Relaxed structures: Fm-3m LiI(100) on I-42m Cu2CdSnTe4(001)

2 cells of LiI(100) on 1 of Cu2CdSnTe4(001), with [010] along [100]; the film is strained by +4.1% and +4.1% in the plane and −2.4% along its normal. The learned potential PET-MAD placed the film on the substrate, for up to three pairs of terminations. DFT then relaxed up to 6 Å on each side of the interface, with the rest of the substrate held and the rest of the film rigid, and the same atoms of each slab alone.

The interface (4 Cd, 8 Cu, 14 I, 14 Li, 4 Sn and 16 Te atoms), relaxed in r2SCAN+rVV10:
60
Lattice="6.2137 0 0 0 6.2137 0 0 0 56" pbc="T T F"
Cu 3.115 0.028 6.919
Te 4.884 1.679 6.912
Te 1.371 4.562 6.913
Cd 3.104 3.095 8.621
Sn 6.209 6.207 8.693
Te 1.55 1.54 10.43
Te 4.655 4.668 10.428
Cu 3.107 0 11.756
Cu 0 3.107 11.756
Te 4.648 1.566 13.09
Te 1.566 4.648 13.09
Cd 0 0 14.844
Sn 3.107 3.107 14.844
Te 1.566 1.566 16.597
Te 4.648 4.648 16.597
Cu 3.107 0 17.931
Cu 0 3.107 17.931
Te 4.673 1.541 19.265
Te 1.541 4.673 19.265
Sn 0 0 21.019
Cd 3.107 3.107 21.019
Te 1.541 1.541 22.773
Te 4.673 4.673 22.773
Cu 3.107 0 24.106
Cu 0 3.107 24.106
Te 4.637 1.581 25.427
Te 1.574 4.634 25.426
Cd 6.21 6.213 27.139
Sn 3.095 3.098 27.195
Te 1.652 1.447 28.892
Te 4.57 4.737 28.876
Cu 6.208 3.087 29.826
I 4.735 1.575 31.7
I 1.468 4.646 31.693
Li 4.402 4.782 31.744
Li 1.869 1.764 31.763
I 1.568 1.538 34.597
Li 4.788 1.654 34.565
Li 1.427 4.635 34.564
I 4.625 4.668 34.596
Li 1.543 1.557 37.489
I 4.65 1.557 37.489
I 1.543 4.664 37.489
Li 4.65 4.664 37.489
I 1.543 1.557 40.403
Li 4.65 1.557 40.403
Li 1.543 4.664 40.403
I 4.65 4.664 40.403
Li 1.543 1.557 43.316
I 4.65 1.557 43.316
I 1.543 4.664 43.316
Li 4.65 4.664 43.316
I 1.543 1.556 46.169
I 4.65 4.663 46.169
Li 4.67 1.574 46.277
Li 1.563 4.681 46.277
Li 1.546 1.568 48.928
Li 4.653 4.675 48.928
I 4.653 1.558 49.156
I 1.546 4.665 49.156

The strained slab of Fm-3m LiI(100) alone (14 I and 14 Li atoms), relaxed in r2SCAN+rVV10:
28
Lattice="6.2137 0 0 0 6.2137 0 0 0 30.72" pbc="T T F"
I 4.63 1.546 6.61
I 1.563 4.655 6.609
Li 4.443 4.845 6.843
Li 1.799 1.796 6.854
Li 4.71 1.617 9.499
Li 1.476 4.66 9.5
I 1.524 1.544 9.59
I 4.663 4.647 9.585
Li 1.538 1.553 12.445
I 4.645 1.553 12.445
I 1.538 4.66 12.445
Li 4.645 4.66 12.445
I 1.538 1.553 15.358
Li 4.645 1.553 15.358
Li 1.538 4.66 15.358
I 4.645 4.66 15.358
Li 1.538 1.553 18.271
I 4.645 1.553 18.271
I 1.538 4.66 18.271
Li 4.645 4.66 18.271
I 1.538 1.552 21.125
I 4.645 4.659 21.125
Li 4.665 1.57 21.233
Li 1.558 4.676 21.233
Li 1.541 1.564 23.884
Li 4.648 4.671 23.884
I 4.648 1.553 24.111
I 1.541 4.66 24.111
